Relaxed crystal structures

LaThRu2 (Pmmn), relaxed in r2SCAN:
{"group": "Pmmn", "origin": 2, "cell": {"a": 3.869, "b": 3.908, "c": 11.98}, "sites": [["La", "2a", 0.25, 0.25, 0.1159], ["Ru", "2a", 0.25, 0.25, 0.8241], ["Th", "2b", 0.25, 0.75, 0.3884], ["Ru", "2b", 0.25, 0.75, 0.6535]]}

LaTh2Ru3 (Pmmn), relaxed in r2SCAN:
{"group": "Pmmn", "origin": 2, "cell": {"a": 11.601, "b": 3.914, "c": 11.906}, "sites": [["Th", "2a", 0.25, 0.25, 0.1164], ["La", "4f", 0.5845, 0.25, 0.1128], ["Ru", "2a", 0.25, 0.25, 0.8328], ["Ru", "4f", 0.5966, 0.25, 0.8295], ["Th", "2b", 0.25, 0.75, 0.3917], ["Th", "4f", 0.5823, 0.75, 0.386], ["Ru", "2b", 0.25, 0.75, 0.657], ["Ru", "4f", 0.5833, 0.75, 0.6536]]}

LaTh2Ru3 (P2/c), relaxed in r2SCAN:
{"group": "P2/c", "cell": {"a": 8.648, "b": 11.904, "c": 5.506, "beta": 107.65}, "sites": [["Th", "2e", 0, 0.1163, 0.25], ["La", "4g", 0.3307, 0.1134, 0.9181], ["Ru", "2e", 0, 0.8361, 0.25], ["Ru", "4g", 0.3174, 0.8285, 0.9201], ["Th", "2f", 0.5, 0.3866, 0.25], ["Th", "4g", 0.1666, 0.3885, 0.5873], ["Ru", "2f", 0.5, 0.6543, 0.25], ["Ru", "4g", 0.1641, 0.6548, 0.5821]]}

AcTh2Ru3 (Pmmn), relaxed in r2SCAN:
{"group": "Pmmn", "origin": 2, "cell": {"a": 11.717, "b": 3.977, "c": 11.994}, "sites": [["Th", "2a", 0.25, 0.25, 0.1223], ["Ac", "4f", 0.5831, 0.25, 0.1174], ["Ru", "2a", 0.25, 0.25, 0.8203], ["Ru", "4f", 0.6023, 0.25, 0.8247], ["Th", "2b", 0.25, 0.75, 0.3941], ["Th", "4f", 0.5817, 0.75, 0.3902], ["Ru", "2b", 0.25, 0.75, 0.6507], ["Ru", "4f", 0.5838, 0.75, 0.6502]]}

LaTh3Ru4 (P21/m), relaxed in r2SCAN:
{"group": "P2_1/m", "cell": {"a": 7.725, "b": 3.937, "c": 11.834, "beta": 90.07}, "sites": [["La", "2e", 0.1256, 0.25, 0.1132], ["Th", "2e", 0.6241, 0.25, 0.1138], ["Ru", "2e", 0.1448, 0.25, 0.8314], ["Ru", "2e", 0.6083, 0.25, 0.8353], ["Th", "2e", 0.1241, 0.75, 0.3859], ["Th", "2e", 0.6254, 0.75, 0.3895], ["Ru", "2e", 0.1254, 0.75, 0.6542], ["Ru", "2e", 0.6245, 0.75, 0.6564]]}

LaTh3Ru4 (P21/m), no spin, relaxed in r2SCAN:
{"group": "P2_1/m", "cell": {"a": 7.726, "b": 3.929, "c": 11.855, "beta": 90.07}, "sites": [["La", "2e", 0.1254, 0.25, 0.113], ["Th", "2e", 0.3747, 0.25, 0.6107], ["Th", "2e", 0.6242, 0.25, 0.1139], ["Th", "2e", 0.8758, 0.25, 0.6139], ["Ru", "2e", 0.1438, 0.25, 0.8316], ["Ru", "2e", 0.3754, 0.25, 0.3434], ["Ru", "2e", 0.6092, 0.25, 0.8356], ["Ru", "2e", 0.8749, 0.25, 0.3456]]}

YHfRu2 (Fm-3m), relaxed in r2SCAN:
{"group": "Fm-3m", "cell": {"a": 6.605}, "sites": [["Y", "4a", 0, 0, 0], ["Hf", "4b", 0.5, 0.5, 0.5], ["Ru", "8c", 0.25, 0.25, 0.25]]}

YHfRu2 (P4/mmm), relaxed in r2SCAN:
{"group": "P4/mmm", "cell": {"a": 3.288, "c": 6.701}, "sites": [["Y", "1a", 0, 0, 0], ["Hf", "1b", 0, 0, 0.5], ["Ru", "2h", 0.5, 0.5, 0.2706]]}

LaThRu2 (I-4m2), relaxed in r2SCAN:
{"group": "I-4m2", "cell": {"a": 3.878, "c": 24.122}, "sites": [["La", "4f", 0, 0.5, 0.0579], ["Ru", "4f", 0, 0.5, 0.9125], ["Th", "4e", 0, 0, 0.1942], ["Ru", "4e", 0, 0, 0.327]]}

LaTh2Ru3 (Pmmn), relaxed in r2SCAN:
{"group": "Pmmn", "origin": 2, "cell": {"a": 3.858, "b": 11.759, "c": 11.914}, "sites": [["Th", "2a", 0.25, 0.25, 0.1171], ["La", "4e", 0.25, 0.5849, 0.1128], ["Ru", "2a", 0.25, 0.25, 0.8315], ["Ru", "4e", 0.25, 0.5941, 0.8304], ["Th", "2b", 0.25, 0.75, 0.3851], ["Th", "4e", 0.25, 0.417, 0.3895], ["Ru", "2b", 0.25, 0.75, 0.6493], ["Ru", "4e", 0.25, 0.4193, 0.657]]}

AcTh3Ru4 (P21/m), relaxed in r2SCAN:
{"group": "P2_1/m", "cell": {"a": 7.783, "b": 3.985, "c": 11.897, "beta": 90.09}, "sites": [["Ac", "2e", 0.1269, 0.25, 0.1167], ["Th", "2e", 0.6222, 0.25, 0.1174], ["Ru", "2e", 0.1551, 0.25, 0.827], ["Ru", "2e", 0.5985, 0.25, 0.8299], ["Th", "2e", 0.1235, 0.75, 0.3888], ["Th", "2e", 0.6255, 0.75, 0.3921], ["Ru", "2e", 0.1262, 0.75, 0.6512], ["Ru", "2e", 0.6241, 0.75, 0.653]]}

AcTh3Ru4 (Pm), relaxed in r2SCAN:
{"group": "Pm", "cell": {"a": 7.415, "b": 4.138, "c": 6.027, "beta": 91.25}, "sites": [["Ac", "1a", 0.182, 0, 0.157], ["Th", "1a", 0.678, 0, 0.3368], ["Th", "1b", 0.828, 0.5, 0.8201], ["Th", "1b", 0.3342, 0.5, 0.66], ["Ru", "1a", 0.0662, 0, 0.6532], ["Ru", "1a", 0.562, 0, 0.8207], ["Ru", "1b", 0.9123, 0.5, 0.3431], ["Ru", "1b", 0.4972, 0.5, 0.1546]]}

AcTh3Ru4 (Pm), relaxed in r2SCAN:
{"group": "Pm", "cell": {"a": 7.763, "b": 3.961, "c": 6.296, "beta": 108.05}, "sites": [["Ac", "1a", 0.058, 0, 0.234], ["Th", "1a", 0.5575, 0, 0.233], ["Ru", "1b", 0.358, 0.5, 0.3375], ["Ru", "1b", 0.8087, 0.5, 0.3384], ["Th", "1b", 0.196, 0.5, 0.7769], ["Th", "1b", 0.6926, 0.5, 0.7798], ["Ru", "1a", 0.9207, 0, 0.6889], ["Ru", "1a", 0.4238, 0, 0.6942]]}
